Relaxed crystal structures

Sc3MoN4 (P-1), no spin, relaxed in r2SCAN:
{"group": "P-1", "cell": {"a": 5.468, "b": 6.261, "c": 5.392, "alpha": 90.98, "beta": 109.58, "gamma": 89.06}, "sites": [["Sc", "2i", -0.0025, 0.1254, 0.2461], ["Sc", "2i", -0.0035, 0.6264, 0.2485], ["Sc", "2i", 0.499, 0.3748, 0.2459], ["Mo", "2i", 0.499, 0.8921, 0.2842], ["N", "2i", 0.2581, 0.1218, 0.0012], ["N", "2i", 0.7566, 0.1288, 0.4995], ["N", "2i", 0.2526, 0.3706, 0.4989], ["N", "2i", 0.7468, 0.3707, -0.0066]]}

Sc7NbN8 (Fm-3m), relaxed in r2SCAN:
{"group": "Fm-3m", "cell": {"a": 8.945}, "sites": [["Nb", "4a", 0, 0, 0], ["Sc", "4b", 0.5, 0.5, 0.5], ["Sc", "24d", 0, 0.25, 0.25], ["N", "24e", 0.2452, 0, 0], ["N", "8c", 0.25, 0.25, 0.25]]}
